Relaxed structures from a DFT study of these cases:
- C on O's site with added F near the interface of amorphous SiO2 on amorphous InGaZnO4 (model 2)
- C on O's site near the interface of amorphous SiO2 on amorphous InGaZnO4 (model 2)

They can include metastable forms and reference structures, such as a clean host or a free molecule. Learned potentials proposed many of the starting structures, and made any amorphous part.

A periodic cell (CGa20In20O149Si35Zn20, charge +3, net moment 1 μB), relaxed in r2SCAN:
245
Lattice="11 0 0 0 11 0 0 0 26.7144" pbc="T T T"
O 1.309 6.943 0.013
In 10.979 9.059 -0.002
In 8.37 5.766 0.084
O 3.533 9.077 0.14
Zn 8.961 1.1 0.222
O 6.974 1.414 0.198
Zn 10.639 3.405 0.559
O 7.22 3.949 0.591
O 6.719 6.92 0.725
O 6.777 9.474 0.916
Zn 5.84 0.136 0.979
O 9.735 10.508 0.971
Ga 2.515 10.524 1.075
Zn 2.736 7.611 1.232
O 9.803 7.729 1.18
Zn 2.308 2.612 1.642
Zn 0.02 6.257 1.64
O 3.967 6.266 1.727
O 4.171 0.063 1.814
O 9.495 2.372 1.813
O 1.448 9.141 1.767
O 0.92 4.146 1.904
O 1.554 0.885 2.083
O 9.122 5.341 2.08
In 8.551 9.143 2.187
Zn 10.522 0.715 2.408
In 7.897 3.498 2.627
In 5.756 6.694 2.577
O 3.36 3.33 3.038
O 1.365 6.757 2.976
In 2.855 5.311 3.247
O 6.529 2.067 3.341
O 7.47 7.713 3.417
Ga 4.466 10.293 3.493
O 8.893 10.807 3.46
Ga 1.512 8.512 3.591
In 0.095 3.603 3.74
O 6.802 5.153 3.665
Ga 8.606 6.096 3.768
O 3.43 8.791 3.771
O 6.25 10.221 3.852
Zn 4.739 2.429 4.028
Zn 1.862 0.742 4.094
Ga 7.355 0.676 4.242
O 0.191 1.655 4.326
O 9.22 4.13 4.403
O 4.438 6.337 4.434
O 3.747 0.663 4.514
O 0.78 9.971 4.506
O 9.822 6.985 4.759
Zn 9.982 0.132 5.095
O 1.497 4.66 5.111
Zn 6.829 8.686 5.121
Ga 5.746 5.242 5.321
Ga 3.653 7.762 5.483
O 8.49 1.393 5.555
O 4.554 3.737 5.597
O 1.719 7.769 5.569
In 0.163 6.3 6.119
O 4.947 9.046 6.095
O 8.199 9.678 6.099
Ga 2.764 3.711 6.153
O 6.584 6.843 6.2
Ga 0.963 9.45 6.334
O 6.001 1.077 6.396
In 8.982 3.273 6.368
O 7.032 4.318 6.405
O 2.489 1.894 6.532
In 4.214 0.108 6.556
O 10.879 10.97 6.853
O 3.901 6.647 7.048
O 2.515 10.009 7.141
Zn 7.707 0.446 7.191
Zn 6.053 2.834 7.206
O 9.505 5.252 7.227
Ga 0.837 1.459 7.279
Ga 7.729 5.88 7.313
O 10.812 2.945 7.439
O 10.792 8.371 7.46
Ga 8.992 8.906 7.507
Zn 5.407 7.788 7.587
O 2.685 4.2 7.934
O 7.994 2.305 8.114
O 0.908 6.112 8.231
Ga 2.813 6.041 8.359
O 8.261 7.465 8.376
Zn 10.955 4.446 8.641
Zn 3.229 2.497 8.714
O 4.239 0.593 8.76
O 8.248 10.187 8.755
O 1.57 1.193 9.038
O 5.319 3.218 8.961
O 7.048 5.441 9.069
Ga 0.521 7.799 9.178
In 2.633 10.24 9.17
O 2.444 7.872 9.312
O 5.247 8.335 9.402
Ga 8.567 2.738 9.765
Ga 5.545 4.805 9.883
Ga 8.598 6.286 9.86
O 0.479 9.687 9.895
Zn 9.746 10.689 9.9
O 3.869 5.727 10.019
O 9.317 4.473 10.185
In 6.955 9.146 10.212
In 5.26 1.582 10.344
O 9.924 1.575 10.295
O 10.293 7.112 10.435
Ga 0.725 1.917 10.476
O 0.93 3.75 10.582
Ga 3.871 7.737 10.63
O 3.472 2.72 10.727
O 7.283 2.245 11.058
O 3.168 9.695 11.15
Ga 2.702 4.361 11.182
O 7.787 7.328 11.193
O 5.875 10.789 11.344
O 8.586 9.948 11.456
Zn 10.485 4.51 11.741
O 5.853 4.874 11.725
In 1.194 9.906 11.921
C 1.777 6.099 11.957
O 1.155 1.069 12.075
O 2.341 7.209 12.058
O 5.062 7.949 12.145
In 9.596 8.231 12.196
In 7.553 0.547 12.438
Zn 6.921 3.54 12.585
O 0.66 5.895 12.649
In 6.591 6.559 12.742
In 4.435 9.812 12.845
O 2.758 3.878 13.054
O 8.201 4.793 13.427
O 6.26 2.012 13.523
O 10.467 3.583 13.549
In 1.25 2.413 13.588
O 9.084 0.832 13.728
O 8.289 7.532 13.79
O 2.32 9.825 13.757
O 0.088 8.316 14.071
O 5.708 10.626 14.217
O 5.274 6.141 14.445
Si 9.256 4.167 14.494
In 3.452 5.081 14.483
Zn 0.378 6.477 14.584
Si 1.063 9.469 14.74
Si 5.714 1.147 14.785
O 0.186 10.823 14.904
Si 9.563 0.042 15.027
O 4.188 1.588 15.162
O 8.757 9.66 15.209
Si 8.204 8.173 15.289
O 1.868 2.913 15.417
O 8.483 3.193 15.491
O 2.136 6.387 15.492
O 10.017 5.282 15.559
Si 5.362 7.165 15.743
O 4.06 8.122 15.691
O 6.637 8.103 15.681
O 6.692 1.354 16.066
Si 3.245 2.489 16.104
O 1.566 8.902 16.161
O 4.073 3.97 16.25
O 9.316 0.881 16.378
Si 2.636 7.719 16.369
Si 8.138 1.963 16.502
O 8.975 7.377 16.463
O 5.281 6.188 17.021
Si 9.481 5.969 17.058
O 2.987 1.842 17.512
Si 4.802 4.742 17.554
O 8.348 5.095 17.778
O 2.846 7.471 17.912
O 8.177 2.488 18.019
O 6.055 3.879 17.991
O 10.663 6.246 18.109
O 0.687 0.699 18.372
Si 7.574 3.878 18.562
Si 1.941 1.694 18.734
O 3.698 4.843 18.69
O 1.36 3.127 19.195
O 9.877 9.69 19.254
Si 2.694 7.868 19.482
Si 10.841 10.978 19.573
Si 10.909 6.543 19.727
O 3.134 9.385 19.748
O 2.902 1.048 19.854
O 1.168 7.534 19.858
O 7.59 3.958 20.161
O 9.901 1.073 20.326
Si 3.826 5.315 20.258
O 3.654 6.909 20.331
O 0.164 5.106 20.437
O 9.688 7.359 20.415
Si 1.236 3.893 20.625
Si 9.271 8.923 20.604
O 0.987 10.501 20.629
Si 2.585 10.653 20.605
O 5.303 5.018 20.727
O 7.676 8.969 20.939
O 2.667 4.535 21.046
Si 6.608 4.389 21.405
O 0.888 2.78 21.736
O 7.719 0.477 21.798
Si 9.34 0.538 21.763
O 9.802 9.931 21.815
O 3.188 10.78 22.065
O 5.585 9.827 22.243
Si 7.182 9.962 22.162
O 6.076 3.138 22.279
O 7.325 5.512 22.275
O 9.952 1.471 22.927
Si 4.438 10.628 23.052
Si 0.381 2.21 23.155
O 9.605 5.003 23.406
O 8.828 7.428 23.356
O 5.095 1.021 23.534
Si 8.259 5.915 23.528
Si 5.459 2.581 23.653
O 7.788 9.731 23.659
O 1.314 1.167 23.993
O 4.052 3.283 24.156
O 0.416 3.434 24.199
O 0.942 5.957 24.333
Si 8.848 8.707 24.35
O 3.855 9.862 24.337
Si 10.757 4.861 24.499
O 6.562 2.866 24.816
O 10.291 9.228 24.788
O 7.548 5.682 24.929
O 3.165 7.323 24.888
Si 2.07 6.269 25.447
O 5.564 8.303 25.442
Si 3.986 8.642 25.367
Si 1.17 1.218 25.614
Si 3.503 3.426 25.669
O 8.149 8.255 25.771
O 2.809 4.865 25.889
O 10.215 4.876 26.06
O 10.748 1.761 26.181
O 2.371 2.3 26.201
O 1.506 10.759 26.229
Si 6.383 2.884 26.426
Si 6.73 8.267 26.526
O 4.758 3.081 26.68

A periodic cell (CGa20In20O149Si35Zn20, charge +1, net moment 1 μB), relaxed in r2SCAN:
245
Lattice="11 0 0 0 11 0 0 0 26.7144" pbc="T T T"
In 10.99 9.058 0.014
In 8.37 5.762 0.071
Zn 8.955 1.096 0.227
O 6.96 1.414 0.16
O 3.528 9.074 0.173
Zn 10.625 3.414 0.568
O 7.209 3.954 0.568
O 6.741 6.927 0.728
O 6.794 9.491 0.907
Zn 5.853 0.155 1.02
O 9.741 10.511 0.973
Ga 2.506 10.545 1.105
O 9.784 7.731 1.175
Zn 2.709 7.611 1.268
Zn 2.282 2.615 1.66
O 3.969 6.252 1.686
Zn 10.979 6.274 1.705
O 4.172 0.08 1.816
O 9.452 2.369 1.771
O 1.412 9.17 1.77
O 0.893 4.154 1.917
O 1.561 0.897 2.111
O 9.106 5.327 2.057
In 8.553 9.146 2.205
Zn 10.522 0.735 2.422
In 7.867 3.486 2.616
In 5.74 6.692 2.564
O 1.413 6.795 2.914
O 3.395 3.348 2.982
In 2.854 5.308 3.231
O 6.503 2.043 3.303
O 7.459 7.703 3.409
O 8.865 10.825 3.444
Ga 4.444 10.304 3.501
O 6.771 5.143 3.646
Ga 1.488 8.542 3.603
O 3.413 8.797 3.725
In 0.06 3.645 3.768
Ga 8.576 6.078 3.753
O 6.236 10.218 3.819
Zn 4.724 2.427 4.029
Ga 7.328 0.673 4.245
Zn 1.835 0.826 4.211
O 0.101 1.668 4.244
O 9.158 4.128 4.386
O 4.421 6.353 4.389
O 3.749 0.673 4.521
O 0.758 10.014 4.507
O 9.923 6.935 4.587
Zn 9.933 0.137 5.102
O 1.484 4.686 5.064
Zn 6.791 8.69 5.111
Ga 5.691 5.247 5.316
O 8.449 1.419 5.55
O 1.7 7.802 5.522
Ga 3.624 7.769 5.455
O 4.496 3.741 5.559
O 8.2 9.683 6.018
Ga 2.708 3.695 6.132
In 0.124 6.336 6.119
O 4.909 9.065 6.055
O 6.542 6.855 6.156
O 2.297 1.887 6.328
Ga 0.928 9.488 6.334
O 5.965 1.097 6.395
In 8.92 3.308 6.38
O 6.961 4.331 6.405
In 4.184 0.117 6.582
O 10.83 0.001 6.853
O 3.876 6.627 6.978
O 2.478 10.044 7.138
Zn 7.678 0.479 7.194
O 9.437 5.308 7.167
Ga 0.757 1.511 7.309
Zn 6.013 2.846 7.251
Ga 7.664 5.911 7.312
O 10.737 8.342 7.347
O 10.75 3.014 7.435
Ga 8.945 8.926 7.469
Zn 5.351 7.795 7.562
O 2.687 4.182 7.902
O 7.94 2.336 8.113
O 0.891 6.074 8.158
Ga 2.811 6.04 8.344
O 8.175 7.51 8.336
O 4.149 0.681 8.742
Zn 10.864 4.487 8.708
O 8.205 10.217 8.677
Zn 3.168 2.58 8.832
O 1.522 1.293 9.038
O 5.286 3.263 8.991
O 7.048 5.444 9.061
Ga 0.494 7.807 9.104
O 2.397 7.869 9.199
In 2.533 10.303 9.184
O 5.184 8.463 9.319
O 0.442 9.699 9.722
Ga 8.525 2.738 9.778
Ga 8.588 6.307 9.836
Ga 5.517 4.864 9.906
O 3.952 5.883 9.9
Zn 9.703 10.649 9.88
O 9.859 1.538 10.249
O 9.31 4.45 10.17
In 6.887 9.181 10.177
In 5.242 1.62 10.349
O 10.267 7.073 10.292
Ga 3.82 7.757 10.549
Ga 0.637 1.846 10.559
O 0.836 3.671 10.722
O 3.48 2.738 10.795
O 7.252 2.255 11.077
O 3.047 9.631 11.11
O 7.795 7.376 11.158
O 5.753 10.831 11.32
O 8.439 10.002 11.369
Ga 2.53 4.128 11.527
O 5.924 4.919 11.72
Zn 10.357 4.426 11.889
O 2.236 7.146 11.89
In 1.026 9.684 11.922
C 1.781 5.997 12.043
O 1.09 0.887 12.06
O 5.019 7.995 12.07
In 9.62 8.322 12.149
In 7.459 0.524 12.462
Zn 6.971 3.593 12.61
O 0.643 5.841 12.719
In 6.576 6.673 12.695
In 4.34 9.833 12.803
O 2.591 3.518 13.291
O 8.48 4.729 13.29
O 6.28 2.077 13.572
O 9.066 0.693 13.705
O 10.531 3.342 13.66
O 2.339 9.809 13.727
In 1.174 2.01 13.786
O 8.289 7.635 13.782
O 5.747 10.651 14.103
In 3.531 5.118 14.331
O 0.187 8.275 14.409
Si 9.349 4.063 14.504
O 5.632 6.113 14.474
Zn 0.487 6.44 14.69
Si 5.738 1.135 14.782
Si 1.176 9.472 14.832
O 0.261 10.849 14.885
Si 9.618 0.012 15.033
O 4.23 1.512 15.243
Si 8.283 8.168 15.323
O 8.868 9.645 15.395
O 8.38 3.21 15.456
O 10.089 5.152 15.597
O 2.184 6.417 15.649
O 4.2 8.058 15.604
O 1.752 2.447 15.655
Si 5.518 7.125 15.746
O 6.752 8.129 15.851
O 6.751 1.244 16.052
Si 3.248 2.401 16.168
O 3.986 3.933 16.234
O 1.864 9.085 16.242
O 9.415 0.967 16.323
O 9.073 7.284 16.423
Si 2.792 7.763 16.375
Si 8.153 1.948 16.463
Si 9.509 5.876 17.04
O 5.312 6.13 17.005
Si 4.759 4.702 17.501
O 3.2 1.881 17.675
O 8.323 5.058 17.752
O 3.093 7.574 17.926
O 8.162 2.458 17.991
O 6.007 3.824 17.974
O 10.655 6.143 18.137
O 0.797 0.707 18.405
Si 7.533 3.844 18.516
O 3.701 4.878 18.685
Si 2.045 1.716 18.785
O 1.405 3.137 19.221
O 9.92 9.721 19.254
Si 2.761 7.907 19.463
Si 10.907 10.995 19.573
Si 10.967 6.555 19.7
O 1.2 7.589 19.7
O 3.192 9.414 19.811
O 2.92 1.081 19.988
O 7.579 3.926 20.125
Si 3.856 5.335 20.244
O 9.959 1.09 20.325
O 3.608 6.914 20.395
O 9.762 7.384 20.419
O 0.288 5.168 20.486
Si 1.311 3.911 20.645
Si 9.319 8.941 20.596
O 5.355 5.102 20.69
O 1.01 10.484 20.66
Si 2.606 10.655 20.668
O 7.718 8.981 20.932
O 2.767 4.488 21.07
Si 6.626 4.409 21.364
O 7.754 0.493 21.782
Si 9.378 0.556 21.752
O 0.918 2.808 21.754
O 9.828 9.948 21.82
O 3.181 10.729 22.145
O 7.379 5.507 22.239
Si 7.218 9.978 22.152
O 6.048 3.187 22.256
O 5.618 9.852 22.251
O 9.972 1.494 22.922
Si 4.472 10.638 23.08
Si 0.403 2.228 23.162
O 8.847 7.435 23.347
O 9.633 5.008 23.396
O 5.107 1.057 23.502
Si 8.286 5.917 23.509
Si 5.447 2.62 23.632
O 7.819 9.745 23.651
O 1.324 1.176 23.999
O 4.037 3.305 24.146
O 0.44 3.449 24.21
O 0.951 5.978 24.324
Si 8.866 8.711 24.347
O 3.934 9.911 24.407
Si 10.776 4.875 24.5
O 6.555 2.896 24.791
O 10.309 9.223 24.795
O 7.564 5.684 24.904
O 3.159 7.367 24.875
Si 2.071 6.307 25.444
Si 3.997 8.657 25.405
O 5.565 8.277 25.466
Si 1.177 1.234 25.622
Si 3.494 3.453 25.665
O 8.152 8.258 25.756
O 2.815 4.901 25.877
O 10.22 4.885 26.05
O 10.749 1.771 26.176
O 2.362 2.332 26.196
O 1.526 10.78 26.235
Si 6.376 2.889 26.403
Si 6.746 8.274 26.534
O 4.755 3.096 26.658
O 1.299 6.981 26.712

A periodic cell (CGa20In20O149Si35Zn20, charge +2), relaxed in r2SCAN:
245
Lattice="11 0 0 0 11 0 0 0 26.7144" pbc="T T T"
O 1.306 6.948 0.003
In 10.987 9.04 0.002
In 8.373 5.768 0.086
O 3.52 9.064 0.143
Zn 8.956 1.077 0.223
O 6.966 1.407 0.176
Zn 10.62 3.394 0.564
O 7.209 3.947 0.581
O 6.719 6.922 0.721
O 6.783 9.479 0.914
Zn 5.844 0.144 1.004
O 9.739 10.488 0.97
Ga 2.507 10.519 1.087
Zn 2.722 7.597 1.25
O 9.786 7.702 1.161
Zn 2.288 2.603 1.648
Zn 0.003 6.245 1.671
O 3.967 6.245 1.71
O 4.168 0.053 1.816
O 9.463 2.349 1.786
O 1.43 9.139 1.769
O 0.896 4.133 1.911
O 1.554 0.877 2.09
O 9.11 5.316 2.068
In 8.552 9.124 2.19
Zn 10.517 0.712 2.416
In 7.876 3.477 2.617
In 5.745 6.684 2.572
O 1.394 6.76 2.939
O 3.375 3.324 3.005
In 2.856 5.295 3.246
O 6.508 2.036 3.316
O 7.463 7.693 3.411
O 8.881 10.798 3.446
Ga 4.453 10.283 3.5
Ga 1.507 8.508 3.601
O 6.781 5.134 3.655
In 0.077 3.61 3.762
Ga 8.587 6.069 3.758
O 3.428 8.776 3.751
O 6.24 10.204 3.841
Zn 4.724 2.41 4.033
Zn 1.844 0.759 4.134
Ga 7.345 0.656 4.23
O 0.142 1.642 4.28
O 9.181 4.109 4.39
O 4.423 6.331 4.422
O 3.74 0.65 4.521
O 0.775 9.976 4.508
O 9.881 6.945 4.65
Zn 9.947 0.113 5.103
O 1.492 4.656 5.086
Zn 6.805 8.673 5.12
Ga 5.715 5.227 5.318
O 1.715 7.771 5.542
Ga 3.64 7.75 5.484
O 8.453 1.387 5.551
O 4.519 3.726 5.574
O 8.204 9.669 6.046
Ga 2.735 3.692 6.149
In 0.137 6.315 6.115
O 4.926 9.042 6.09
O 6.554 6.835 6.175
Ga 0.947 9.457 6.338
O 5.961 1.073 6.425
O 2.406 1.874 6.444
In 8.939 3.274 6.369
O 6.986 4.309 6.411
In 4.175 0.102 6.584
O 10.857 10.976 6.847
O 3.885 6.628 7.042
Zn 7.675 0.444 7.194
Zn 6.034 2.825 7.247
O 9.459 5.265 7.188
O 2.497 9.983 7.17
Ga 0.792 1.479 7.286
Ga 7.686 5.882 7.311
O 10.782 2.978 7.41
O 10.755 8.336 7.381
Ga 8.962 8.908 7.484
Zn 5.378 7.783 7.59
O 2.693 4.18 7.926
O 7.97 2.311 8.116
O 0.892 6.086 8.166
O 8.213 7.472 8.336
Ga 2.797 6.03 8.369
Zn 10.885 4.468 8.651
O 8.212 10.188 8.709
O 4.176 0.62 8.775
Zn 3.197 2.514 8.766
O 1.539 1.252 9.029
O 5.306 3.227 8.995
O 7.027 5.451 9.071
Ga 0.499 7.798 9.133
In 2.549 10.274 9.208
O 2.413 7.79 9.326
O 5.202 8.344 9.394
Ga 8.543 2.728 9.778
Ga 8.587 6.31 9.839
O 0.464 9.688 9.752
Ga 5.537 4.818 9.914
Zn 9.723 10.667 9.871
O 3.854 5.705 10.037
O 9.3 4.462 10.171
In 6.884 9.172 10.226
O 9.902 1.557 10.268
O 10.281 7.065 10.343
In 5.226 1.599 10.373
Ga 0.689 1.912 10.504
O 0.904 3.747 10.603
Ga 3.83 7.753 10.652
O 3.449 2.731 10.767
O 7.263 2.255 11.074
Ga 2.669 4.367 11.204
O 7.806 7.372 11.167
O 3.063 9.634 11.161
O 8.471 10.005 11.391
O 5.776 10.824 11.364
Zn 10.464 4.546 11.749
O 5.883 4.913 11.745
C 1.772 6.085 12
In 1.039 9.801 11.967
O 1.152 1.033 12.067
O 5.086 8.001 12.125
In 9.656 8.338 12.139
O 2.414 7.146 12.172
In 7.502 0.542 12.463
Zn 6.947 3.568 12.595
O 0.652 5.91 12.688
In 6.636 6.62 12.726
In 4.354 9.83 12.859
O 2.76 3.898 13.095
O 8.26 4.807 13.412
O 6.269 2.053 13.549
O 10.487 3.55 13.545
In 1.265 2.369 13.586
O 9.088 0.791 13.716
O 8.353 7.572 13.761
O 2.332 9.833 13.778
O 5.714 10.65 14.183
O 5.338 6.164 14.433
O 0.147 8.309 14.407
Si 9.29 4.153 14.487
In 3.495 5.16 14.452
Zn 0.432 6.481 14.647
Si 5.722 1.157 14.787
Si 1.139 9.503 14.853
O 0.236 10.864 14.935
Si 9.607 0.045 15.026
O 4.198 1.593 15.175
Si 8.293 8.172 15.275
O 8.803 9.673 15.271
O 1.838 2.843 15.436
O 8.467 3.202 15.473
O 2.225 6.457 15.535
O 10.06 5.235 15.578
Si 5.446 7.171 15.742
O 6.728 8.09 15.687
O 4.171 8.157 15.706
O 6.706 1.339 16.069
Si 3.244 2.502 16.096
O 4.059 3.994 16.229
O 1.781 9.069 16.276
O 9.351 0.913 16.363
Si 2.747 7.791 16.399
Si 8.15 1.964 16.483
O 9.03 7.348 16.456
O 5.336 6.175 17.007
Si 9.507 5.938 17.052
O 3.032 1.89 17.534
Si 4.81 4.745 17.532
O 8.352 5.089 17.777
O 2.969 7.486 17.938
O 8.183 2.483 18.006
O 6.05 3.864 17.985
O 10.679 6.203 18.121
O 0.718 0.709 18.369
Si 7.573 3.869 18.546
Si 1.969 1.708 18.731
O 3.716 4.867 18.681
O 1.369 3.131 19.203
O 9.9 9.698 19.249
Si 2.733 7.876 19.491
Si 10.867 10.986 19.563
Si 10.941 6.545 19.72
O 1.19 7.554 19.808
O 3.171 9.39 19.783
O 2.921 1.056 19.858
O 7.595 3.94 20.15
O 9.922 1.077 20.319
Si 3.846 5.316 20.254
O 3.644 6.903 20.38
O 9.722 7.366 20.413
O 0.218 5.129 20.465
Si 1.267 3.894 20.634
Si 9.295 8.927 20.595
O 1.006 10.506 20.626
Si 2.605 10.664 20.612
O 5.332 5.037 20.71
O 7.697 8.97 20.931
O 2.714 4.501 21.047
Si 6.62 4.381 21.392
O 0.906 2.781 21.742
O 7.734 0.477 21.783
Si 9.357 0.54 21.752
O 9.82 9.936 21.809
O 3.202 10.802 22.075
O 5.599 9.831 22.24
Si 7.198 9.963 22.152
O 6.063 3.139 22.266
O 7.342 5.494 22.271
O 9.959 1.476 22.918
Si 4.452 10.628 23.057
Si 0.391 2.208 23.156
O 8.829 7.423 23.35
O 9.615 4.997 23.404
O 5.114 1.018 23.541
Si 8.269 5.907 23.526
Si 5.457 2.584 23.647
O 7.806 9.733 23.648
O 1.315 1.158 23.993
O 4.044 3.275 24.148
O 0.426 3.431 24.201
O 0.945 5.954 24.328
Si 8.853 8.701 24.346
O 3.863 9.858 24.336
Si 10.763 4.856 24.502
O 6.561 2.88 24.803
O 10.299 9.211 24.788
O 7.556 5.68 24.926
O 3.168 7.321 24.878
Si 2.071 6.271 25.444
O 5.562 8.305 25.445
Si 3.983 8.639 25.372
Si 1.168 1.211 25.616
Si 3.496 3.422 25.664
O 8.143 8.258 25.761
O 2.809 4.864 25.88
O 10.216 4.868 26.056
O 10.744 1.752 26.175
O 2.364 2.299 26.195
O 1.511 10.755 26.229
Si 6.379 2.88 26.415
Si 6.73 8.271 26.527
O 4.755 3.073 26.666

A periodic cell (CGa20In20O149Si35Zn20), relaxed in r2SCAN:
245
Lattice="11 0 0 0 11 0 0 0 26.7144" pbc="T T T"
In 10.987 9.04 0.027
In 8.43 5.82 0.098
Zn 9.013 1.162 0.228
O 6.979 1.48 0.154
O 3.529 9.056 0.162
Zn 10.71 3.518 0.594
O 7.229 4 0.562
O 6.743 6.944 0.749
O 6.761 9.517 0.897
Zn 5.867 0.215 0.986
O 9.738 10.539 0.971
Ga 2.525 10.533 1.088
Zn 2.635 7.563 1.206
O 9.713 7.786 1.234
O 3.929 6.237 1.643
Zn 2.349 2.552 1.699
O 4.193 0.089 1.792
O 9.508 2.428 1.784
O 1.41 9.184 1.766
O 0.998 4.068 1.998
O 1.597 0.862 2.148
O 9.057 5.332 2.096
In 8.472 9.204 2.221
Zn 10.55 0.727 2.41
Zn 10.667 6.557 2.352
In 7.838 3.451 2.584
In 5.682 6.669 2.553
O 3.522 3.345 2.931
O 1.458 6.844 2.891
In 2.789 5.245 3.144
O 6.507 2.01 3.312
O 7.416 7.671 3.433
Ga 4.465 10.322 3.476
O 8.845 10.849 3.45
O 6.69 5.099 3.643
Ga 1.566 8.595 3.593
In 10.976 3.6 3.744
O 3.459 8.803 3.721
Ga 8.427 6.003 3.817
O 6.247 10.203 3.823
Zn 4.742 2.411 4.063
O 0.07 1.632 4.232
Ga 7.312 0.667 4.311
Zn 1.834 0.839 4.273
O 9.073 4.076 4.381
O 4.364 6.308 4.361
O 10.008 6.768 4.366
O 3.767 0.658 4.535
O 0.773 10.009 4.518
O 1.436 4.66 5.032
Zn 9.93 0.115 5.1
Zn 6.762 8.673 5.119
Ga 5.613 5.22 5.334
Ga 3.62 7.724 5.44
O 1.702 7.785 5.508
O 8.467 1.401 5.591
O 4.452 3.699 5.594
O 8.219 9.633 5.982
Ga 2.647 3.673 6.115
In 0.121 6.307 6.085
O 6.517 6.828 6.128
O 4.901 9.021 6.062
O 2.208 1.869 6.262
Ga 0.923 9.468 6.339
O 5.99 1.057 6.353
In 8.898 3.31 6.403
O 6.915 4.311 6.397
In 4.213 0.058 6.583
O 3.883 6.562 6.949
O 10.811 10.972 6.861
O 9.4 5.344 7.019
O 2.475 10.033 7.126
Zn 7.699 0.481 7.227
Zn 5.99 2.814 7.24
Ga 0.714 1.497 7.317
Ga 7.638 5.897 7.296
O 10.718 8.297 7.297
O 10.723 3.016 7.463
Ga 8.93 8.903 7.465
Zn 5.337 7.75 7.567
O 2.633 4.146 7.891
O 7.91 2.335 8.12
O 0.872 6.035 8.135
Ga 2.802 6.014 8.327
O 8.154 7.488 8.322
O 4.149 0.668 8.71
O 8.188 10.193 8.66
Zn 3.163 2.562 8.823
Zn 10.991 4.407 8.814
O 1.511 1.272 9.025
O 5.273 3.247 8.974
O 7.054 5.414 9.039
Ga 0.483 7.771 9.081
O 2.387 7.839 9.145
In 2.521 10.288 9.174
O 5.162 8.461 9.295
O 0.426 9.66 9.685
Ga 8.511 2.729 9.786
O 3.973 5.881 9.85
Ga 8.585 6.279 9.834
Ga 5.519 4.845 9.896
Zn 9.688 10.609 9.88
O 9.838 1.504 10.202
O 9.306 4.43 10.161
In 6.855 9.153 10.191
O 10.258 7.047 10.263
In 5.234 1.615 10.351
Ga 3.796 7.729 10.533
Ga 0.611 1.791 10.563
O 0.792 3.63 10.672
O 3.469 2.716 10.762
O 7.242 2.238 11.083
O 3.033 9.586 11.082
O 7.798 7.356 11.155
O 8.412 9.992 11.348
O 5.726 10.819 11.307
Ga 2.472 4.039 11.572
O 5.973 4.916 11.686
O 2.197 7.093 11.806
Zn 10.325 4.394 11.926
In 1.015 9.621 11.908
O 1.024 0.805 12.037
C 1.761 5.941 12.018
O 5.026 7.994 12.029
In 9.598 8.323 12.164
In 7.433 0.499 12.472
Zn 6.972 3.6 12.633
O 0.63 5.81 12.718
In 6.574 6.68 12.7
In 4.332 9.813 12.797
O 2.488 3.329 13.25
O 8.537 4.724 13.256
O 6.288 2.073 13.577
O 9.057 0.585 13.701
O 10.498 3.255 13.679
O 2.35 9.841 13.691
In 1.131 1.896 13.829
O 8.266 7.766 13.791
O 5.759 10.65 14.075
In 3.576 5.09 14.186
O 0.251 8.281 14.396
Si 9.355 4.045 14.507
O 5.98 6.101 14.549
Zn 0.57 6.438 14.717
Si 5.738 1.125 14.785
Si 1.226 9.479 14.832
O 0.282 10.85 14.89
Si 9.633 10.996 15.06
O 4.237 1.48 15.26
O 8.332 3.228 15.441
Si 8.259 8.205 15.364
O 4.214 7.942 15.512
O 8.932 9.643 15.535
O 10.099 5.117 15.601
O 1.75 2.376 15.694
Si 5.591 7.1 15.748
O 2.084 6.436 15.862
O 6.743 8.212 15.94
O 6.768 1.215 16.044
Si 3.251 2.381 16.185
O 1.968 9.138 16.22
O 9.446 1.027 16.293
O 3.993 3.883 16.276
O 9.052 7.243 16.393
Si 2.835 7.763 16.388
Si 8.149 1.962 16.451
Si 9.502 5.852 17.023
O 5.336 6.114 17.009
Si 4.75 4.697 17.493
O 3.221 1.833 17.695
O 8.314 5.043 17.745
O 3.256 7.716 17.935
O 8.146 2.455 17.987
O 5.986 3.821 18.025
O 10.621 6.137 18.143
O 0.804 0.712 18.429
Si 7.522 3.845 18.52
O 3.694 4.922 18.681
Si 2.059 1.719 18.795
O 1.423 3.149 19.218
O 9.919 9.743 19.28
Si 2.8 7.952 19.45
Si 10.914 0.01 19.596
O 1.222 7.63 19.581
Si -0.001 6.585 19.671
O 3.212 9.443 19.883
O 2.906 1.109 20.034
O 7.595 3.949 20.133
Si 3.867 5.364 20.235
O 9.967 1.107 20.347
O 3.568 6.929 20.421
O 9.817 7.411 20.444
O 0.362 5.218 20.478
Si 1.35 3.931 20.637
Si 9.337 8.955 20.622
O 5.379 5.169 20.669
O 1.008 10.494 20.692
Si 2.603 10.681 20.713
O 7.733 8.991 20.958
O 2.817 4.472 21.074
Si 6.631 4.454 21.353
O 7.768 0.512 21.806
Si 9.392 0.575 21.774
O 0.922 2.841 21.751
O 9.832 9.966 21.851
O 6.031 3.237 22.239
Si 7.223 9.999 22.164
O 3.167 10.763 22.196
O 7.371 5.538 22.261
O 5.62 9.904 22.25
O 9.99 1.518 22.939
Si 4.483 10.69 23.095
Si 0.421 2.262 23.162
O 9.624 5.015 23.392
O 8.857 7.453 23.37
O 5.107 1.118 23.498
Si 8.288 5.935 23.527
Si 5.44 2.682 23.622
O 7.799 9.753 23.67
O 1.343 1.218 24.009
O 4.037 3.375 24.141
O 0.459 3.485 24.205
O 0.948 6.016 24.241
Si 8.861 8.732 24.365
O 3.995 9.977 24.448
Si 10.785 4.908 24.483
O 6.56 2.95 24.773
O 3.194 7.413 24.765
O 10.292 9.264 24.816
O 7.588 5.711 24.936
Si 2.064 6.399 25.348
Si 4.013 8.676 25.387
O 5.573 8.264 25.459
Si 1.207 1.288 25.634
Si 3.492 3.54 25.66
O 2.789 4.986 25.838
O 8.155 8.272 25.78
O 10.248 4.926 26.035
O 10.791 1.841 26.202
O 2.391 2.391 26.198
O 1.549 10.831 26.239
Si 6.386 2.955 26.385
Si 6.737 8.279 26.542
O 4.769 3.192 26.64
O 1.295 7.157 26.552
